Relaxed structures: P42/n Nb3Si(110) on Fm-3m Rh(111)

1 cell of Nb3Si(110) on 12 of Rh(111), with [001] along [10-1]; the film is strained by +3.4% and −3.4% in the plane and +0.3% along its normal. The learned potential PET-MAD placed the film on the substrate, for up to three pairs of terminations. DFT then relaxed up to 6 Å on each side of the interface, with the rest of the substrate held and the rest of the film rigid, and the same atoms of each slab alone.

The interface (48 Nb, 72 Rh and 16 Si atoms), relaxed in r2SCAN+rVV10:
136
Lattice="-5.3662 0 0 0 -13.9419 0 0 0 40.32" pbc="T T F"
Rh -4.022 -13.168 7.306
Rh -1.339 -13.168 7.306
Rh -5.364 -10.844 7.306
Rh -2.681 -10.844 7.306
Rh -4.022 -8.521 7.306
Rh -1.339 -8.521 7.306
Rh -5.364 -6.197 7.306
Rh -2.681 -6.197 7.306
Rh -4.022 -3.873 7.306
Rh -1.339 -3.873 7.306
Rh -5.364 -1.55 7.306
Rh -2.681 -1.55 7.306
Rh -5.365 -12.395 9.444
Rh -2.682 -12.395 9.444
Rh -4.024 -10.071 9.444
Rh -1.341 -10.071 9.444
Rh -5.365 -7.748 9.444
Rh -2.682 -7.748 9.444
Rh -4.024 -5.424 9.444
Rh -1.341 -5.424 9.444
Rh -5.365 -3.1 9.444
Rh -2.682 -3.1 9.444
Rh -4.024 -0.777 9.444
Rh -1.341 -0.777 9.444
Rh -5.36 -13.937 11.607
Rh -2.677 -13.937 11.607
Rh -4.019 -11.614 11.607
Rh -1.336 -11.614 11.607
Rh -5.36 -9.29 11.607
Rh -2.677 -9.29 11.607
Rh -4.019 -6.966 11.607
Rh -1.336 -6.966 11.607
Rh -5.36 -4.643 11.607
Rh -2.677 -4.643 11.607
Rh -4.019 -2.319 11.607
Rh -1.336 -2.319 11.607
Rh -4.027 -13.168 13.796
Rh -1.352 -13.171 13.778
Rh -5.35 -10.831 13.801
Rh -2.668 -10.839 13.806
Rh -4.006 -8.514 13.808
Rh -1.318 -8.514 13.798
Rh -5.352 -6.197 13.796
Rh -2.661 -6.2 13.778
Rh -4.029 -3.86 13.801
Rh -1.344 -3.868 13.806
Rh -2.695 -1.543 13.798
Rh -0.006 -1.543 13.808
Rh -0.052 -12.402 15.901
Rh -3.96 -5.431 15.901
Rh -2.693 -12.414 15.979
Rh -3.978 -10.077 15.991
Rh -1.28 -10.043 15.988
Rh -5.355 -7.723 16.021
Rh -2.64 -7.734 15.974
Rh -1.319 -5.443 15.978
Rh -2.733 -3.072 15.988
Rh -0.035 -3.106 15.991
Rh -4.023 -0.753 16.021
Rh -1.372 -0.763 15.974
Rh -0.103 -13.933 18.144
Rh -4.104 -11.691 18.07
Rh -3.907 -6.962 18.144
Rh -5.273 -4.721 18.07
Rh -1.43 -11.563 18.176
Rh -5.167 -9.227 18.231
Rh -2.58 -4.592 18.177
Rh -4.21 -2.257 18.232
Rh -2.48 -9.164 18.278
Rh -1.532 -2.192 18.277
Rh -2.821 -13.879 19.106
Rh -1.188 -6.909 19.104
Nb -3.187 -10.986 20.207
Nb -0.822 -4.014 20.207
Nb -0.376 -12.484 20.338
Nb -3.634 -5.513 20.338
Nb -0.778 -9.595 20.51
Nb -3.6 -8.213 20.505
Nb -3.231 -2.624 20.51
Nb -0.41 -1.243 20.505
Nb -3.047 -13.674 21.531
Nb -0.962 -6.703 21.53
Si -1.797 -11.48 22.298
Si -2.211 -4.509 22.299
Si -4.966 -8.583 22.714
Si -4.41 -1.612 22.714
Nb -4.515 -11.145 22.77
Nb -4.86 -4.174 22.77
Nb -2.231 -9.059 23.069
Nb -1.779 -2.088 23.068
Nb -0.527 -13.549 23.287
Nb -3.482 -6.579 23.286
Nb -3.404 -13.898 24.672
Nb -0.606 -6.928 24.672
Nb -2.142 -11.427 24.885
Nb -1.866 -4.455 24.885
Si -4.851 -11.873 25.25
Nb -4.546 -9.309 25.158
Si -4.521 -4.905 25.248
Nb -4.828 -2.339 25.158
Si -1.842 -9.027 25.677
Si -2.166 -2.052 25.675
Nb -0.851 -13.818 26.275
Nb -3.157 -6.851 26.273
Nb -0.748 -10.914 27.41
Nb -3.26 -3.944 27.409
Nb -3.533 -12.45 27.488
Nb -0.475 -5.481 27.487
Nb -0.471 -8.046 27.683
Nb -3.536 -1.073 27.683
Nb -3.263 -9.583 27.763
Nb -0.745 -2.611 27.761
Nb -0.885 -13.637 28.845
Nb -3.121 -6.665 28.844
Si -2.191 -11.44 29.519
Si -1.815 -4.467 29.516
Si -4.457 -8.608 29.899
Si -4.917 -1.639 29.899
Nb -4.87 -11.12 30.019
Nb -4.499 -4.151 30.014
Nb -3.508 -13.526 30.419
Nb -1.808 -9.052 30.397
Nb -0.5 -6.555 30.416
Nb -2.199 -2.081 30.396
Nb -0.65 -13.911 31.729
Nb -3.355 -6.941 31.727
Nb -2.079 -11.413 32.138
Nb -1.925 -4.444 32.137
Nb -4.938 -9.27 32.351
Nb -4.439 -2.299 32.353
Si -4.65 -4.911 32.547
Si -4.724 -11.882 32.555
Nb -3.135 -13.915 33.055
Si -2.319 -9.041 33.056
Nb -0.871 -6.947 33.056
Si -1.692 -2.071 33.055

The strained slab of P42/n Nb3Si(110) alone (48 Nb and 16 Si atoms), relaxed in r2SCAN+rVV10:
64
Lattice="-5.3662 0 0 0 -13.9419 0 0 0 25.92" pbc="T T F"
Nb -3.202 -10.939 6.563
Nb -0.798 -3.98 6.558
Nb -0.404 -12.573 6.716
Nb -3.595 -5.598 6.715
Nb -0.728 -9.756 6.902
Nb -3.501 -8.142 6.879
Nb -3.271 -2.783 6.905
Nb -0.497 -1.177 6.883
Nb -3.13 -13.713 7.697
Nb -0.868 -6.743 7.695
Si -1.874 -11.578 8.62
Si -2.124 -4.608 8.62
Nb -4.542 -11.173 9.027
Si -4.965 -8.592 8.99
Nb -4.822 -4.2 9.025
Si -4.398 -1.619 8.993
Nb -2.226 -9.119 9.272
Nb -1.772 -2.149 9.273
Nb -0.553 -13.584 9.58
Nb -3.446 -6.613 9.579
Nb -3.396 -13.873 10.906
Nb -0.604 -6.904 10.903
Nb -2.143 -11.401 11.195
Nb -1.857 -4.43 11.196
Nb -4.536 -9.303 11.417
Nb -4.83 -2.333 11.419
Si -4.847 -11.854 11.516
Si -4.517 -4.886 11.514
Si -1.838 -9.008 11.943
Si -2.161 -2.033 11.941
Nb -0.847 -13.799 12.54
Nb -3.152 -6.832 12.539
Nb -0.744 -10.895 13.676
Nb -3.256 -3.925 13.675
Nb -3.529 -12.43 13.754
Nb -0.47 -5.462 13.752
Nb -0.467 -8.027 13.949
Nb -3.532 -1.054 13.949
Nb -3.258 -9.564 14.029
Nb -0.741 -2.592 14.027
Nb -0.881 -13.617 15.111
Nb -3.117 -6.646 15.11
Si -2.187 -11.421 15.785
Si -1.811 -4.448 15.782
Si -4.453 -8.589 16.165
Si -4.913 -1.62 16.165
Nb -4.865 -11.101 16.285
Nb -4.495 -4.132 16.28
Nb -3.504 -13.507 16.684
Nb -1.803 -9.033 16.663
Nb -0.496 -6.536 16.682
Nb -2.195 -2.062 16.662
Nb -0.645 -13.892 17.995
Nb -3.351 -6.922 17.993
Nb -2.075 -11.394 18.404
Nb -1.921 -4.424 18.403
Nb -4.934 -9.251 18.616
Nb -4.435 -2.28 18.619
Si -4.719 -11.863 18.82
Si -4.646 -4.892 18.813
Nb -3.131 -13.896 19.321
Si -2.315 -9.022 19.322
Nb -0.867 -6.928 19.322
Si -1.688 -2.051 19.321

The interface (48 Nb, 72 Rh and 16 Si atoms), relaxed in r2SCAN+rVV10:
136
Lattice="-5.3662 0 0 0 -13.9419 0 0 0 40.32" pbc="T T F"
Rh -4.022 -13.168 7.444
Rh -1.339 -13.168 7.444
Rh -5.364 -10.844 7.444
Rh -2.681 -10.844 7.444
Rh -4.022 -8.521 7.444
Rh -1.339 -8.521 7.444
Rh -5.364 -6.197 7.444
Rh -2.681 -6.197 7.444
Rh -4.022 -3.873 7.444
Rh -1.339 -3.873 7.444
Rh -5.364 -1.55 7.444
Rh -2.681 -1.55 7.444
Rh -5.365 -12.395 9.584
Rh -2.682 -12.395 9.584
Rh -4.024 -10.071 9.584
Rh -1.341 -10.071 9.584
Rh -5.365 -7.748 9.584
Rh -2.682 -7.748 9.584
Rh -4.024 -5.424 9.584
Rh -1.341 -5.424 9.584
Rh -5.365 -3.1 9.584
Rh -2.682 -3.1 9.584
Rh -4.024 -0.777 9.584
Rh -1.341 -0.777 9.584
Rh -5.36 -13.937 11.746
Rh -2.677 -13.937 11.746
Rh -4.019 -11.614 11.746
Rh -1.336 -11.614 11.746
Rh -5.36 -9.29 11.746
Rh -2.677 -9.29 11.746
Rh -4.019 -6.966 11.746
Rh -1.336 -6.966 11.746
Rh -5.36 -4.643 11.746
Rh -2.677 -4.643 11.746
Rh -4.019 -2.319 11.746
Rh -1.336 -2.319 11.746
Rh -4.01 -13.157 13.932
Rh -1.321 -13.167 13.938
Rh -2.667 -10.828 13.932
Rh -4.018 -8.514 13.938
Rh -1.337 -8.512 13.938
Rh -2.691 -6.196 13.938
Rh -0.002 -6.186 13.932
Rh -1.345 -3.857 13.932
Rh -5.361 -1.543 13.939
Rh -2.676 -1.542 13.939
Rh -5.352 -10.837 13.952
Rh -4.027 -3.866 13.952
Rh -5.338 -12.406 16.133
Rh -2.657 -12.359 16.068
Rh -3.979 -10.059 16.126
Rh -1.339 -10.036 16.131
Rh -5.344 -7.726 16.089
Rh -4.039 -5.435 16.133
Rh -1.354 -5.388 16.068
Rh -2.673 -3.066 16.131
Rh -0.032 -3.087 16.126
Rh -4.033 -0.755 16.09
Rh -2.688 -7.757 16.153
Rh -1.323 -0.786 16.154
Rh -2.646 -13.925 18.19
Rh -1.363 -6.954 18.19
Rh -1.244 -11.556 18.253
Rh -5.293 -9.301 18.255
Rh -2.765 -4.586 18.256
Rh -4.082 -2.328 18.254
Rh -3.976 -11.622 18.352
Rh -0.032 -4.65 18.351
Rh -0.031 -13.937 18.525
Rh -3.979 -6.968 18.52
Rh -2.598 -9.274 18.806
Rh -1.409 -2.303 18.806
Nb -0.529 -7.891 20.346
Nb -3.473 -0.922 20.347
Nb -2.216 -12.354 20.392
Nb -1.783 -5.38 20.393
Si -4.911 -12.749 20.515
Si -4.453 -5.779 20.512
Nb -4.523 -10.285 20.594
Nb -4.844 -3.315 20.593
Si -1.874 -9.946 21.051
Si -2.126 -2.975 21.053
Nb -3.182 -7.771 21.646
Nb -0.818 -0.8 21.647
Nb -0.757 -11.835 22.783
Nb -3.242 -4.864 22.783
Nb -3.574 -13.338 22.874
Nb -0.425 -6.368 22.873
Nb -0.504 -8.976 23.108
Nb -3.495 -2.004 23.108
Nb -3.266 -10.452 23.178
Nb -0.733 -3.481 23.178
Nb -3.155 -7.556 24.318
Nb -0.842 -0.585 24.319
Si -2.181 -12.358 24.884
Si -1.816 -5.385 24.881
Si -4.515 -9.505 25.322
Si -4.848 -2.538 25.321
Nb -4.82 -12.062 25.412
Nb -4.545 -5.096 25.41
Nb -1.857 -9.957 25.695
Nb -2.141 -2.984 25.697
Nb -0.57 -7.474 25.906
Nb -3.43 -0.502 25.907
Nb -3.428 -7.82 27.299
Nb -0.571 -0.848 27.299
Nb -1.865 -12.306 27.512
Nb -2.134 -5.339 27.506
Nb -4.818 -10.2 27.794
Nb -4.547 -3.227 27.792
Si -4.516 -12.759 27.883
Si -4.847 -5.785 27.884
Si -2.161 -9.906 28.309
Si -1.838 -2.939 28.311
Nb -0.846 -7.735 28.874
Nb -3.151 -0.765 28.875
Nb -3.283 -11.817 30.027
Nb -0.716 -4.849 30.024
Nb -0.503 -13.309 30.11
Nb -3.496 -6.34 30.108
Nb -3.569 -8.945 30.332
Nb -0.428 -1.977 30.333
Nb -0.785 -10.442 30.432
Nb -3.214 -3.473 30.432
Nb -0.812 -7.564 31.545
Nb -3.176 -0.593 31.546
Si -1.886 -12.336 32.164
Si -2.109 -5.369 32.163
Nb -4.793 -5.067 32.449
Nb -4.567 -12.039 32.454
Nb -2.23 -9.845 32.742
Si -4.909 -9.509 32.739
Nb -1.764 -2.876 32.736
Si -4.45 -2.538 32.739
Nb -3.469 -7.422 32.919
Nb -0.527 -0.448 32.916

The strained slab of P42/n Nb3Si(110) alone (48 Nb and 16 Si atoms), relaxed in r2SCAN+rVV10:
64
Lattice="-5.3662 0 0 0 -13.9419 0 0 0 25.92" pbc="T T F"
Nb -0.494 -7.888 6.7
Nb -3.493 -0.917 6.699
Si -4.957 -12.784 6.776
Nb -2.263 -12.427 6.819
Si -4.397 -5.812 6.774
Nb -1.724 -5.456 6.818
Nb -4.563 -10.286 7.152
Nb -4.791 -3.314 7.151
Si -1.89 -9.947 7.345
Si -2.097 -2.976 7.344
Nb -3.148 -7.74 7.998
Nb -0.839 -0.769 7.998
Nb -0.794 -11.848 9.106
Nb -3.194 -4.877 9.105
Nb -3.582 -13.312 9.199
Nb -0.405 -6.341 9.198
Nb -3.271 -10.436 9.544
Nb -0.493 -8.977 9.458
Nb -0.716 -3.465 9.543
Nb -3.494 -2.005 9.458
Nb -3.148 -7.548 10.7
Nb -0.839 -0.578 10.7
Si -2.184 -12.355 11.234
Si -1.802 -5.383 11.232
Si -4.51 -9.502 11.681
Si -4.843 -2.534 11.68
Nb -4.814 -12.059 11.771
Nb -4.539 -5.092 11.77
Nb -1.852 -9.954 12.054
Nb -2.136 -2.98 12.056
Nb -0.564 -7.47 12.265
Nb -3.425 -0.498 12.266
Nb -3.423 -7.816 13.658
Nb -0.566 -0.844 13.658
Nb -1.859 -12.303 13.871
Nb -2.128 -5.335 13.865
Si -4.511 -12.755 14.242
Nb -4.813 -10.196 14.154
Si -4.841 -5.781 14.243
Nb -4.541 -3.223 14.152
Si -2.155 -9.902 14.668
Si -1.832 -2.935 14.671
Nb -0.841 -7.731 15.233
Nb -3.145 -0.761 15.234
Nb -3.278 -11.813 16.386
Nb -0.71 -4.845 16.383
Nb -0.497 -13.305 16.469
Nb -3.491 -6.336 16.467
Nb -3.564 -8.941 16.691
Nb -0.423 -1.973 16.692
Nb -0.78 -10.438 16.791
Nb -3.209 -3.469 16.791
Nb -0.806 -7.56 17.905
Nb -3.17 -0.59 17.905
Si -1.88 -12.332 18.524
Si -2.103 -5.365 18.522
Nb -4.561 -12.035 18.814
Nb -4.787 -5.063 18.808
Nb -2.224 -9.842 19.101
Si -4.904 -9.505 19.098
Nb -1.758 -2.872 19.096
Si -4.444 -2.534 19.098
Nb -3.463 -7.418 19.278
Nb -0.521 -0.444 19.275

The interface (48 Nb, 72 Rh and 16 Si atoms), relaxed in r2SCAN+rVV10:
136
Lattice="-5.3662 0 0 0 -13.9419 0 0 0 38.4" pbc="T T F"
Rh -4.022 -13.168 6.545
Rh -1.339 -13.168 6.545
Rh -5.364 -10.844 6.545
Rh -2.681 -10.844 6.545
Rh -4.022 -8.521 6.545
Rh -1.339 -8.521 6.545
Rh -5.364 -6.197 6.545
Rh -2.681 -6.197 6.545
Rh -4.022 -3.873 6.545
Rh -1.339 -3.873 6.545
Rh -5.364 -1.55 6.545
Rh -2.681 -1.55 6.545
Rh -5.365 -12.395 8.684
Rh -2.682 -12.395 8.684
Rh -4.024 -10.071 8.684
Rh -1.341 -10.071 8.684
Rh -5.365 -7.748 8.684
Rh -2.682 -7.748 8.684
Rh -4.024 -5.424 8.684
Rh -1.341 -5.424 8.684
Rh -5.365 -3.1 8.684
Rh -2.682 -3.1 8.684
Rh -4.024 -0.777 8.684
Rh -1.341 -0.777 8.684
Rh -5.36 -13.937 10.847
Rh -2.677 -13.937 10.847
Rh -4.019 -11.614 10.847
Rh -1.336 -11.614 10.847
Rh -5.36 -9.29 10.847
Rh -2.677 -9.29 10.847
Rh -4.019 -6.966 10.847
Rh -1.336 -6.966 10.847
Rh -5.36 -4.643 10.847
Rh -2.677 -4.643 10.847
Rh -4.019 -2.319 10.847
Rh -1.336 -2.319 10.847
Rh -4.013 -13.161 13.039
Rh -5.364 -10.841 13.031
Rh -2.679 -10.847 13.03
Rh -4.036 -8.511 13.041
Rh -1.347 -8.511 13.046
Rh -2.682 -6.191 13.04
Rh -4.017 -3.876 13.03
Rh -1.331 -3.87 13.03
Rh -5.348 -1.541 13.044
Rh -2.659 -1.541 13.04
Rh -1.33 -13.164 13.053
Rh -5.365 -6.193 13.053
Rh -5.324 -12.391 15.219
Rh -2.672 -12.394 15.246
Rh -4.02 -10.092 15.19
Rh -1.34 -10.077 15.189
Rh -2.698 -7.722 15.208
Rh -0.021 -7.74 15.244
Rh -4.022 -5.423 15.247
Rh -1.37 -5.421 15.218
Rh -5.354 -3.106 15.188
Rh -2.673 -3.121 15.189
Rh -3.996 -0.75 15.204
Rh -1.306 -0.77 15.243
Rh -2.793 -9.233 17.305
Rh -3.899 -2.261 17.299
Rh -1.269 -11.732 17.371
Rh -5.363 -9.346 17.377
Rh -0.056 -4.759 17.369
Rh -1.327 -2.376 17.382
Rh -1.452 -6.971 17.538
Rh -5.237 0 17.534
Rh -2.595 -13.918 17.593
Rh -4.093 -6.945 17.6
Rh -3.991 -11.584 17.692
Rh -2.699 -4.611 17.691
Nb -1.674 -10.21 19.237
Nb -4.993 -3.241 19.237
Si -0.219 -8.039 19.274
Si -1.084 -1.068 19.274
Si -3.065 -12.398 19.66
Si -3.603 -5.427 19.667
Nb -2.959 -7.914 19.836
Nb -3.708 -0.945 19.833
Nb -0.386 -12.686 20.016
Nb -0.916 -5.716 20.014
Nb -4.483 -10.279 20.377
Nb -2.184 -3.309 20.381
Nb -0.753 -8.227 21.832
Nb -0.547 -1.255 21.832
Nb -2.062 -10.707 21.87
Nb -4.604 -3.736 21.871
Nb -3.471 -13.067 22.183
Nb -3.196 -6.098 22.187
Si -3.487 -8.635 22.314
Si -3.18 -1.662 22.313
Si -0.796 -12.815 22.694
Si -0.506 -5.844 22.694
Nb -4.853 -10.612 23.322
Nb -1.813 -3.64 23.321
Nb -4.76 -7.715 24.45
Nb -1.906 -0.745 24.449
Nb -2.179 -9.25 24.528
Nb -4.487 -2.282 24.526
Nb -2.182 -11.816 24.723
Nb -4.484 -4.847 24.723
Nb -4.758 -13.353 24.801
Nb -1.909 -6.384 24.803
Nb -4.86 -10.45 25.938
Nb -1.806 -3.478 25.937
Si -0.813 -8.275 26.538
Si -0.486 -1.302 26.535
Si -3.499 -12.397 26.962
Si -3.166 -5.423 26.963
Nb -3.471 -7.98 27.053
Nb -3.195 -1.014 27.051
Nb -0.797 -12.847 27.262
Nb -0.501 -5.876 27.262
Nb -2.037 -10.375 27.578
Nb -4.629 -3.404 27.576
Nb -4.558 -10.659 28.92
Nb -2.108 -3.69 28.921
Nb -0.426 -8.139 29.196
Nb -0.871 -1.17 29.196
Nb -3.159 -13.075 29.446
Nb -3.506 -6.104 29.448
Si -3.04 -8.672 29.482
Si -3.624 -1.701 29.48
Si -0.501 -12.666 29.834
Si -0.796 -5.695 29.836
Nb -1.78 -10.544 30.778
Nb -4.878 -3.573 30.779
Nb -4.53 -9.152 31.546
Nb -2.141 -2.186 31.548
Nb -1.887 -7.503 31.567
Nb -4.778 -0.538 31.565
Nb -4.491 -11.709 31.79
Nb -2.177 -4.739 31.792
Nb -1.876 -13.183 31.873
Nb -4.794 -6.207 31.881

The strained slab of P42/n Nb3Si(110) alone (48 Nb and 16 Si atoms), relaxed in r2SCAN+rVV10:
64
Lattice="-5.3662 0 0 0 -13.9419 0 0 0 25.92" pbc="T T F"
Nb -1.813 -10.356 6.568
Si -0.364 -8.255 6.584
Nb -4.83 -3.386 6.567
Si -0.912 -1.284 6.583
Si -3.319 -12.386 7.155
Si -3.324 -5.415 7.156
Nb -3.081 -8.041 7.274
Nb -3.562 -1.071 7.273
Nb -0.655 -12.856 7.565
Nb -0.622 -5.885 7.565
Nb -4.647 -10.344 7.884
Nb -1.996 -3.373 7.884
Nb -2.132 -10.751 9.235
Nb -4.511 -3.781 9.234
Nb -0.827 -8.224 9.254
Nb -0.449 -1.252 9.254
Nb -3.52 -13.148 9.66
Si -3.544 -8.691 9.738
Nb -3.123 -6.177 9.66
Si -3.099 -1.72 9.737
Si -0.849 -12.831 10.163
Si -0.428 -5.86 10.163
Nb -4.903 -10.632 10.795
Nb -1.74 -3.661 10.794
Nb -4.748 -7.717 11.892
Nb -1.895 -0.746 11.891
Nb -2.168 -9.252 11.971
Nb -4.475 -2.284 11.969
Nb -4.746 -13.355 12.243
Nb -2.171 -11.818 12.165
Nb -1.897 -6.385 12.245
Nb -4.472 -4.848 12.165
Nb -4.848 -10.451 13.38
Nb -1.794 -3.48 13.379
Si -0.801 -8.276 13.98
Si -0.474 -1.303 13.977
Si -3.487 -12.399 14.404
Si -3.154 -5.425 14.405
Nb -3.459 -7.982 14.495
Nb -3.183 -1.015 14.494
Nb -0.785 -12.848 14.704
Nb -0.489 -5.877 14.705
Nb -2.025 -10.377 15.02
Nb -4.617 -3.406 15.018
Nb -4.546 -10.66 16.362
Nb -2.097 -3.692 16.363
Nb -0.414 -8.141 16.638
Nb -0.859 -1.171 16.638
Nb -3.147 -13.077 16.889
Si -3.028 -8.674 16.924
Nb -3.494 -6.106 16.89
Si -3.612 -1.703 16.922
Si -0.489 -12.668 17.276
Si -0.784 -5.696 17.278
Nb -1.768 -10.545 18.22
Nb -4.867 -3.574 18.221
Nb -4.518 -9.153 18.988
Nb -1.875 -7.505 19.009
Nb -2.129 -2.188 18.99
Nb -4.766 -0.539 19.007
Nb -4.479 -11.711 19.232
Nb -2.165 -4.74 19.235
Nb -1.864 -13.185 19.316
Nb -4.782 -6.208 19.323
